Relaxed crystal structures

Sr2AlSbO6 (Fm-3m), relaxed in PBE:
{"group": "Fm-3m", "cell": {"a": 7.856}, "sites": [["Sr", "8c", 0.25, 0.25, 0.25], ["Al", "4a", 0, 0, 0], ["Sb", "4b", 0.5, 0.5, 0.5], ["O", "24e", 0.246, 0, 0]]}

Sr2AlRhO6 (Fm-3m), relaxed in r2SCAN:
{"group": "Fm-3m", "cell": {"a": 7.685}, "sites": [["Sr", "8c", 0.25, 0.25, 0.25], ["Al", "4a", 0, 0, 0], ["Rh", "4b", 0.5, 0.5, 0.5], ["O", "24e", 0.246, 0, 0]]}
